Relaxed surfaces of Ca7Bi3O2 (Cmmm)

Miller indices refer to the conventional cell with roughly a = 4.8 Å, b = 27.1 Å, c = 4.7 Å. A slab's termination, or an adsorbate's site, needn't be the most stable one. Unless it was free, the lattice is the bulk crystal's, which may come from another functional.

A (010) slab with Bi2Ca6O2 beyond the crystal's formula (5 Bi, 13 Ca and 4 O atoms), relaxed in r2SCAN+rVV10:
22
Lattice="4.6575 0 0 0 4.802 0 0 0 36.6181" pbc="T T F"
Ca 1.059 0.002 7.329
Ca 3.387 2.403 7.401
O 3.387 0.002 7.699
Bi 1.059 2.403 9.764
Ca 3.387 0.001 10.019
Ca 1.059 2.398 12.865
Bi 3.387 0 13.51
Ca 3.387 2.4 15.749
Ca 1.059 4.801 15.784
O 1.059 2.4 15.985
Bi 3.387 0 18.309
Ca 1.059 2.401 18.309
O 1.059 2.402 20.633
Ca 1.059 0.001 20.834
Ca 3.387 2.402 20.869
Bi 3.387 0 23.108
Ca 1.059 2.404 23.753
Ca 3.387 4.801 26.599
Bi 1.059 2.399 26.854
O 3.387 4.8 28.919
Ca 3.387 2.399 29.217
Ca 1.059 4.8 29.289

A (010) slab with BiCa5O2 beyond the crystal's formula (4 Bi, 12 Ca and 4 O atoms), relaxed in r2SCAN+rVV10:
20
Lattice="4.6575 0 0 0 4.802 0 0 0 33.2175" pbc="T T F"
Ca 2.329 0 7.223
Ca 0 2.401 7.425
O 0 0 7.748
Ca 0 0 10.004
Bi 2.329 2.401 10.115
O 0 0 12.54
Ca 2.329 0 12.574
Ca 0 2.401 12.564
Bi 2.329 2.401 14.903
Ca 0 0 15.195
Ca 0 2.401 18.022
Bi 2.329 0 18.314
Ca 2.329 2.401 20.643
Ca 0 0 20.654
O 0 2.401 20.678
Bi 2.329 0 23.102
Ca 0 2.401 23.214
O 0 2.401 25.469
Ca 0 0 25.793
Ca 2.329 2.401 25.994

A (010) slab (3 Bi, 7 Ca and 2 O atoms), relaxed in r2SCAN+rVV10:
12
Lattice="4.6575 0 0 0 4.802 0 0 0 25.4686" pbc="T T F"
Ca 0 0 7.666
Bi 2.329 2.401 7.93
O 0 0 10.33
Ca 2.329 0 10.261
Ca 0 2.401 10.27
Ca 0 0 12.734
Bi 2.329 2.401 12.734
O 0 0 15.139
Ca 2.329 0 15.207
Ca 0 2.401 15.198
Bi 2.329 2.401 17.539
Ca 0 0 17.802
